Relaxed crystal structures

PbGeF6 (R-3), relaxed in PBE0:
{"group": "R-3", "cell": {"a": 5.708, "c": 14.764}, "sites": [["Pb", "3a", 0, 0, 0], ["Ge", "3b", 0, 0, 0.5], ["F", "18f", 0.0343, 0.2732, 0.5705]]}

Pb8Ge7WF48 (P-1), relaxed in PBE0:
{"group": "P-1", "cell": {"a": 11.041, "b": 11.337, "c": 11.355, "alpha": 89.99, "beta": 61.3, "gamma": 61.22}, "sites": [["Pb", "2i", 0.0134, 0.7403, 0.2263], ["Pb", "2i", 0.0265, 0.2565, 0.2304], ["Pb", "2i", 0.4877, 0.7797, 0.7695], ["Pb", "2i", 0.4933, 0.2369, 0.7816], ["Ge", "1a", 0, 0, 0], ["Ge", "1b", 0, 0, 0.5], ["Ge", "1c", 0, 0.5, 0], ["Ge", "1d", 0.5, 0, 0], ["Ge", "1e", 0.5, 0.5, 0], ["Ge", "1f", 0.5, 0, 0.5], ["Ge", "1g", 0, 0.5, 0.5], ["W", "1h", 0.5, 0.5, 0.5], ["F", "2i", 0.0055, 0.0934, 0.6253], ["F", "2i", 0.0197, 0.6225, 0.4024], ["F", "2i", 0.0279, 0.0729, 0.1187], ["F", "2i", 0.0348, 0.1086, 0.389], ["F", "2i", 0.0354, 0.6377, 0.9553], ["F", "2i", 0.0715, 0.484, 0.1153], ["F", "2i", 0.0823, 0.5394, 0.5854], ["F", "2i", 0.1066, 0.0608, 0.8658], ["F", "2i", 0.1949, 0.8366, 0.937], ["F", "2i", 0.2062, 0.3596, 0.3619], ["F", "2i", 0.2064, 0.3677, 0.8536], ["F", "2i", 0.2183, 0.8751, 0.4102], ["F", "2i", 0.2563, 0.6431, 0.6365], ["F", "2i", 0.2805, 0.1302, 0.5918], ["F", "2i", 0.3106, 0.6632, 0.1254], ["F", "2i", 0.3437, 0.1231, 0.9707], ["F", "2i", 0.3615, 0.0888, 0.1847], ["F", "2i", 0.3943, 0.4655, 0.9384], ["F", "2i", 0.4284, 0.8831, 0.0204], ["F", "2i", 0.4514, 0.4102, 0.1297], ["F", "2i", 0.4616, 0.8749, 0.5785], ["F", "2i", 0.4698, 0.4029, 0.3852], ["F", "2i", 0.4844, 0.3794, 0.621], ["F", "2i", 0.4999, 0.9387, 0.3532]]}

PbGeF6 (P21/c), no spin, relaxed in PBE0:
{"group": "P2_1/c", "cell": {"a": 9.595, "b": 5.598, "c": 10.152, "beta": 111.05}, "sites": [["Pb", "4e", 0.2167, 0.0052, 0.7262], ["Ge", "2a", 0, 0, 0], ["Ge", "2d", 0.5, 0, 0.5], ["F", "4e", 0.0354, 0.1306, 0.852], ["F", "4e", 0.0729, 0.7178, 0.971], ["F", "4e", 0.1825, 0.0891, 0.1177], ["F", "4e", 0.3664, 0.7169, 0.9], ["F", "4e", 0.3759, 0.2376, 0.4075], ["F", "4e", 0.4156, 0.5006, 0.1328]]}

Pb8Ge7VF48 (P-1), relaxed in PBE0:
{"group": "P-1", "cell": {"a": 10.972, "b": 11.298, "c": 11.362, "alpha": 63.18, "beta": 62.85, "gamma": 61.78}, "sites": [["Pb", "2i", 0.2302, 0.7729, 0.7545], ["Pb", "2i", 0.2366, 0.7667, 0.2442], ["Pb", "2i", 0.2509, 0.2378, 0.7623], ["Pb", "2i", 0.2579, 0.2364, 0.2552], ["Ge", "1a", 0, 0, 0], ["Ge", "1b", 0, 0, 0.5], ["Ge", "1c", 0, 0.5, 0], ["Ge", "1d", 0.5, 0, 0], ["Ge", "1e", 0.5, 0.5, 0], ["Ge", "1f", 0.5, 0, 0.5], ["Ge", "1g", 0, 0.5, 0.5], ["V", "1h", 0.5, 0.5, 0.5], ["F", "2i", 0.0325, 0.1528, 0.8579], ["F", "2i", 0.0446, 0.1507, 0.3624], ["F", "2i", 0.0531, 0.6526, 0.9325], ["F", "2i", 0.066, 0.6453, 0.4249], ["F", "2i", 0.0812, 0.0204, 0.0917], ["F", "2i", 0.0916, 0.0006, 0.5962], ["F", "2i", 0.0967, 0.4179, 0.625], ["F", "2i", 0.1001, 0.4187, 0.1219], ["F", "2i", 0.1556, 0.4094, 0.3835], ["F", "2i", 0.1586, 0.4224, 0.8758], ["F", "2i", 0.1672, 0.8834, 0.4161], ["F", "2i", 0.1761, 0.8878, 0.9189], ["F", "2i", 0.3327, 0.1198, 0.0807], ["F", "2i", 0.34, 0.1221, 0.5842], ["F", "2i", 0.3533, 0.5847, 0.1255], ["F", "2i", 0.3621, 0.5993, 0.6162], ["F", "2i", 0.3858, 0.593, 0.3819], ["F", "2i", 0.3885, 0.5871, 0.8869], ["F", "2i", 0.401, 0.0113, 0.4043], ["F", "2i", 0.4123, 0.006, 0.8967], ["F", "2i", 0.415, 0.36, 0.594], ["F", "2i", 0.4345, 0.3539, 0.079], ["F", "2i", 0.4447, 0.8542, 0.6375], ["F", "2i", 0.4479, 0.8515, 0.1339]]}

Pb8Ge7VF48 (P-1), relaxed in r2SCAN:
{"group": "P-1", "cell": {"a": 9.943, "b": 10.703, "c": 10.849, "alpha": 89.22, "beta": 64.44, "gamma": 63.32}, "sites": [["Pb", "2i", 0.0177, 0.7479, 0.7687], ["Pb", "2i", 0.0186, 0.2467, 0.7699], ["Pb", "2i", 0.4821, 0.7568, 0.2265], ["Pb", "2i", 0.4841, 0.2499, 0.2331], ["Ge", "1a", 0, 0, 0], ["Ge", "1b", 0, 0, 0.5], ["Ge", "1c", 0, 0.5, 0], ["Ge", "1d", 0.5, 0, 0], ["Ge", "1e", 0.5, 0.5, 0], ["Ge", "1f", 0.5, 0, 0.5], ["Ge", "1g", 0, 0.5, 0.5], ["V", "1h", 0.5, 0.5, 0.5], ["F", "2i", 0.0187, 0.8522, 0.402], ["F", "2i", 0.0211, 0.35, 0.403], ["F", "2i", 0.0521, 0.4445, 0.1381], ["F", "2i", 0.0525, 0.9452, 0.1383], ["F", "2i", 0.1005, 0.3807, 0.5883], ["F", "2i", 0.1083, 0.6028, 0.9655], ["F", "2i", 0.11, 0.8764, 0.5806], ["F", "2i", 0.1112, 0.1005, 0.9625], ["F", "2i", 0.1921, 0.8421, 0.8731], ["F", "2i", 0.1944, 0.3432, 0.8725], ["F", "2i", 0.202, 0.9714, 0.3584], ["F", "2i", 0.207, 0.4661, 0.3627], ["F", "2i", 0.2869, 0.535, 0.644], ["F", "2i", 0.2979, 0.0291, 0.6416], ["F", "2i", 0.3059, 0.6565, 0.1279], ["F", "2i", 0.3088, 0.1582, 0.1255], ["F", "2i", 0.3887, 0.8994, 0.0405], ["F", "2i", 0.3904, 0.1229, 0.4188], ["F", "2i", 0.3909, 0.398, 0.0325], ["F", "2i", 0.3976, 0.6173, 0.4112], ["F", "2i", 0.4468, 0.0532, 0.8614], ["F", "2i", 0.4494, 0.5567, 0.8613], ["F", "2i", 0.4766, 0.6566, 0.5998], ["F", "2i", 0.4816, 0.1479, 0.5978]]}

Pb8Ge7RuF48 (P-1), relaxed in PBE0:
{"group": "P-1", "cell": {"a": 11.147, "b": 11.184, "c": 11.197, "alpha": 62.73, "beta": 62.74, "gamma": 60.67}, "sites": [["Pb", "2i", 0.2409, 0.7522, 0.2235], ["Pb", "2i", 0.2423, 0.237, 0.732], ["Pb", "2i", 0.2518, 0.2581, 0.2727], ["Pb", "2i", 0.2546, 0.7542, 0.7747], ["Ge", "1a", 0, 0, 0], ["Ge", "1b", 0, 0, 0.5], ["Ge", "1c", 0, 0.5, 0], ["Ge", "1d", 0.5, 0, 0], ["Ge", "1e", 0.5, 0.5, 0], ["Ge", "1f", 0.5, 0, 0.5], ["Ge", "1g", 0, 0.5, 0.5], ["Ru", "1h", 0.5, 0.5, 0.5], ["F", "2i", 0.0154, 0.4234, 0.3807], ["F", "2i", 0.0326, 0.6536, 0.3524], ["F", "2i", 0.0725, 0.9972, 0.1154], ["F", "2i", 0.0894, 0.8087, 0.0373], ["F", "2i", 0.0905, 0.3773, 0.8982], ["F", "2i", 0.1075, 0.11, 0.3704], ["F", "2i", 0.1081, 0.6082, 0.8691], ["F", "2i", 0.1078, 0.8669, 0.4072], ["F", "2i", 0.1205, 0.9119, 0.6038], ["F", "2i", 0.1341, 0.3958, 0.0922], ["F", "2i", 0.1584, 0.023, 0.8523], ["F", "2i", 0.1896, 0.4058, 0.4788], ["F", "2i", 0.3097, 0.0895, 0.5228], ["F", "2i", 0.3454, 0.4715, 0.1491], ["F", "2i", 0.3639, 0.1005, 0.9095], ["F", "2i", 0.3715, 0.5882, 0.3882], ["F", "2i", 0.3829, 0.6479, 0.5932], ["F", "2i", 0.3879, 0.3878, 0.6389], ["F", "2i", 0.3957, 0.8888, 0.1325], ["F", "2i", 0.4075, 0.1227, 0.1018], ["F", "2i", 0.4117, 0.69, 0.9759], ["F", "2i", 0.4186, 0.5178, 0.8833], ["F", "2i", 0.4697, 0.8461, 0.6482], ["F", "2i", 0.4813, 0.0797, 0.6186]]}

Pb8Ge7MoF48 (P-1), relaxed in PBE0:
{"group": "P-1", "cell": {"a": 11.081, "b": 11.336, "c": 11.352, "alpha": 89.94, "beta": 61.11, "gamma": 61.17}, "sites": [["Pb", "2i", 0.0139, 0.7398, 0.2267], ["Pb", "2i", 0.0257, 0.2574, 0.231], ["Pb", "2i", 0.4887, 0.7786, 0.7681], ["Pb", "2i", 0.4923, 0.2368, 0.7818], ["Ge", "1a", 0, 0, 0], ["Ge", "1b", 0, 0, 0.5], ["Ge", "1c", 0, 0.5, 0], ["Ge", "1d", 0.5, 0, 0], ["Ge", "1e", 0.5, 0.5, 0], ["Ge", "1f", 0.5, 0, 0.5], ["Ge", "1g", 0, 0.5, 0.5], ["Mo", "1h", 0.5, 0.5, 0.5], ["F", "2i", 0.0062, 0.0928, 0.6251], ["F", "2i", 0.0194, 0.624, 0.4045], ["F", "2i", 0.028, 0.0736, 0.1179], ["F", "2i", 0.0314, 0.1106, 0.3904], ["F", "2i", 0.0348, 0.6381, 0.9561], ["F", "2i", 0.0713, 0.4832, 0.1152], ["F", "2i", 0.0825, 0.537, 0.586], ["F", "2i", 0.1042, 0.062, 0.8654], ["F", "2i", 0.1961, 0.8371, 0.935], ["F", "2i", 0.206, 0.3599, 0.3601], ["F", "2i", 0.2065, 0.3681, 0.8526], ["F", "2i", 0.2185, 0.8762, 0.4074], ["F", "2i", 0.2569, 0.64, 0.6341], ["F", "2i", 0.2806, 0.1306, 0.5918], ["F", "2i", 0.3106, 0.6637, 0.1252], ["F", "2i", 0.3435, 0.1229, 0.9712], ["F", "2i", 0.3598, 0.0859, 0.1856], ["F", "2i", 0.3937, 0.4633, 0.9416], ["F", "2i", 0.4329, 0.8802, 0.0161], ["F", "2i", 0.4531, 0.412, 0.1321], ["F", "2i", 0.4611, 0.8747, 0.5775], ["F", "2i", 0.4674, 0.4041, 0.3886], ["F", "2i", 0.4881, 0.3794, 0.6198], ["F", "2i", 0.4988, 0.0605, 0.6479]]}

Pb8RhGe7F48 (P-1), relaxed in PBE0:
{"group": "P-1", "cell": {"a": 11.412, "b": 11.439, "c": 11.86, "alpha": 61.34, "beta": 61.27, "gamma": 60.13}, "sites": [["Pb", "2i", 0.2486, 0.2511, 0.2494], ["Pb", "2i", 0.25, 0.7513, 0.2504], ["Pb", "2i", 0.2531, 0.2552, 0.7471], ["Pb", "2i", 0.2536, 0.7454, 0.7464], ["Rh", "1a", 0, 0, 0], ["Ge", "1b", 0, 0, 0.5], ["Ge", "1c", 0, 0.5, 0], ["Ge", "1d", 0.5, 0, 0], ["Ge", "1e", 0.5, 0.5, 0], ["Ge", "1f", 0.5, 0, 0.5], ["Ge", "1g", 0, 0.5, 0.5], ["Ge", "1h", 0.5, 0.5, 0.5], ["F", "2i", 0.0495, 0.9043, 0.3906], ["F", "2i", 0.0524, 0.395, 0.398], ["F", "2i", 0.0521, 0.3998, 0.8935], ["F", "2i", 0.0531, 0.8939, 0.8902], ["F", "2i", 0.0985, 0.3446, 0.1066], ["F", "2i", 0.1052, 0.3498, 0.6042], ["F", "2i", 0.1058, 0.8436, 0.5999], ["F", "2i", 0.1085, 0.8342, 0.1138], ["F", "2i", 0.152, 0.5555, 0.3902], ["F", "2i", 0.1528, 0.0554, 0.393], ["F", "2i", 0.1565, 0.5496, 0.8964], ["F", "2i", 0.1624, 0.0538, 0.8887], ["F", "2i", 0.3389, 0.4578, 0.603], ["F", "2i", 0.3444, 0.9488, 0.0999], ["F", "2i", 0.3458, 0.4473, 0.1053], ["F", "2i", 0.349, 0.9421, 0.608], ["F", "2i", 0.3955, 0.1499, 0.3954], ["F", "2i", 0.4009, 0.6498, 0.89], ["F", "2i", 0.402, 0.1561, 0.893], ["F", "2i", 0.4052, 0.6598, 0.3946], ["F", "2i", 0.4443, 0.0985, 0.1093], ["F", "2i", 0.4442, 0.1047, 0.6037], ["F", "2i", 0.4436, 0.6073, 0.1012], ["F", "2i", 0.4557, 0.5956, 0.6081]]}

Pb8SnGe7F48 (P-1), relaxed in PBE0:
{"group": "P-1", "cell": {"a": 11.19, "b": 11.263, "c": 11.275, "alpha": 62.41, "beta": 62.44, "gamma": 60.55}, "sites": [["Pb", "2i", 0.2477, 0.2424, 0.2296], ["Pb", "2i", 0.2502, 0.7415, 0.7232], ["Pb", "2i", 0.2587, 0.2619, 0.766], ["Pb", "2i", 0.262, 0.7427, 0.2798], ["Sn", "1a", 0, 0, 0], ["Ge", "1b", 0, 0, 0.5], ["Ge", "1c", 0, 0.5, 0], ["Ge", "1d", 0.5, 0, 0], ["Ge", "1e", 0.5, 0.5, 0], ["Ge", "1f", 0.5, 0, 0.5], ["Ge", "1g", 0, 0.5, 0.5], ["Ge", "1h", 0.5, 0.5, 0.5], ["F", "2i", 0.0239, 0.4195, 0.881], ["F", "2i", 0.0362, 0.6514, 0.8519], ["F", "2i", 0.0834, 0.9751, 0.6175], ["F", "2i", 0.087, 0.8118, 0.5187], ["F", "2i", 0.0934, 0.3787, 0.3981], ["F", "2i", 0.1032, 0.6121, 0.3677], ["F", "2i", 0.1172, 0.1193, 0.858], ["F", "2i", 0.1173, 0.8551, 0.8998], ["F", "2i", 0.1314, 0.9044, 0.1126], ["F", "2i", 0.1358, 0.4008, 0.5893], ["F", "2i", 0.1538, 0.0308, 0.3516], ["F", "2i", 0.1882, 0.4091, 0.9848], ["F", "2i", 0.3122, 0.0946, 0.0145], ["F", "2i", 0.3405, 0.4843, 0.6475], ["F", "2i", 0.3661, 0.1047, 0.4084], ["F", "2i", 0.3768, 0.5899, 0.8995], ["F", "2i", 0.3927, 0.6282, 0.0968], ["F", "2i", 0.3927, 0.8907, 0.6296], ["F", "2i", 0.3956, 0.3872, 0.1285], ["F", "2i", 0.409, 0.12, 0.6029], ["F", "2i", 0.4146, 0.6913, 0.4549], ["F", "2i", 0.4271, 0.4982, 0.3887], ["F", "2i", 0.4632, 0.8472, 0.1447], ["F", "2i", 0.4783, 0.0748, 0.1227]]}

Pb8MnGe7F48 (P-1), relaxed in PBE0:
{"group": "P-1", "cell": {"a": 10.92, "b": 11.233, "c": 11.345, "alpha": 63.28, "beta": 63.17, "gamma": 61.93}, "sites": [["Pb", "2i", 0.239, 0.7663, 0.7451], ["Pb", "2i", 0.2396, 0.7661, 0.2432], ["Pb", "2i", 0.2579, 0.2348, 0.7575], ["Pb", "2i", 0.2591, 0.2349, 0.2562], ["Mn", "1a", 0, 0, 0], ["Ge", "1b", 0, 0, 0.5], ["Ge", "1c", 0, 0.5, 0], ["Ge", "1d", 0.5, 0, 0], ["Ge", "1e", 0.5, 0.5, 0], ["Ge", "1f", 0.5, 0, 0.5], ["Ge", "1g", 0, 0.5, 0.5], ["Ge", "1h", 0.5, 0.5, 0.5], ["F", "2i", 0.0424, 0.1524, 0.8626], ["F", "2i", 0.0432, 0.1521, 0.3625], ["F", "2i", 0.0623, 0.6489, 0.923], ["F", "2i", 0.0648, 0.6474, 0.4223], ["F", "2i", 0.0906, 0.0029, 0.0966], ["F", "2i", 0.0929, 0.0009, 0.5952], ["F", "2i", 0.102, 0.4182, 0.6213], ["F", "2i", 0.1033, 0.4188, 0.1201], ["F", "2i", 0.1537, 0.4106, 0.3816], ["F", "2i", 0.154, 0.4128, 0.88], ["F", "2i", 0.1675, 0.8837, 0.4153], ["F", "2i", 0.169, 0.8842, 0.9165], ["F", "2i", 0.3323, 0.1175, 0.0832], ["F", "2i", 0.333, 0.1175, 0.5839], ["F", "2i", 0.3478, 0.5881, 0.1201], ["F", "2i", 0.3493, 0.5916, 0.6183], ["F", "2i", 0.3951, 0.5822, 0.8811], ["F", "2i", 0.3956, 0.5834, 0.3804], ["F", "2i", 0.4071, 0.0009, 0.4037], ["F", "2i", 0.4083, 0.9999, 0.9031], ["F", "2i", 0.4315, 0.3548, 0.5804], ["F", "2i", 0.4358, 0.3521, 0.0785], ["F", "2i", 0.4548, 0.8487, 0.1371], ["F", "2i", 0.4546, 0.8488, 0.6371]]}

Pb8Ge7SiF48 (P-1), relaxed in PBE0:
{"group": "P-1", "cell": {"a": 10.968, "b": 11.228, "c": 11.406, "alpha": 62.95, "beta": 62.83, "gamma": 61.55}, "sites": [["Pb", "2i", 0.2485, 0.7586, 0.7355], ["Pb", "2i", 0.2518, 0.7544, 0.2498], ["Pb", "2i", 0.262, 0.2347, 0.2549], ["Pb", "2i", 0.2702, 0.2362, 0.7487], ["Ge", "1a", 0, 0, 0], ["Ge", "1b", 0, 0, 0.5], ["Ge", "1c", 0, 0.5, 0], ["Ge", "1d", 0.5, 0, 0], ["Ge", "1e", 0.5, 0.5, 0], ["Ge", "1f", 0.5, 0, 0.5], ["Ge", "1g", 0, 0.5, 0.5], ["Si", "1h", 0.5, 0.5, 0.5], ["F", "2i", 0.0496, 0.1515, 0.3671], ["F", "2i", 0.0635, 0.146, 0.8743], ["F", "2i", 0.0626, 0.6497, 0.4167], ["F", "2i", 0.0711, 0.6442, 0.9107], ["F", "2i", 0.0881, 0.9933, 0.603], ["F", "2i", 0.1033, 0.9659, 0.1032], ["F", "2i", 0.1075, 0.4191, 0.1158], ["F", "2i", 0.1093, 0.4194, 0.614], ["F", "2i", 0.1477, 0.4028, 0.8847], ["F", "2i", 0.1503, 0.4116, 0.3789], ["F", "2i", 0.1546, 0.8801, 0.9079], ["F", "2i", 0.1685, 0.8809, 0.4188], ["F", "2i", 0.33, 0.116, 0.5828], ["F", "2i", 0.3307, 0.1081, 0.0929], ["F", "2i", 0.3427, 0.5864, 0.1191], ["F", "2i", 0.3492, 0.5732, 0.6158], ["F", "2i", 0.3998, 0.579, 0.8783], ["F", "2i", 0.4023, 0.5629, 0.3913], ["F", "2i", 0.4056, 0.9994, 0.9071], ["F", "2i", 0.4108, 0.995, 0.4048], ["F", "2i", 0.4417, 0.3486, 0.0754], ["F", "2i", 0.4604, 0.3483, 0.5733], ["F", "2i", 0.4596, 0.8465, 0.638], ["F", "2i", 0.468, 0.8409, 0.1337]]}
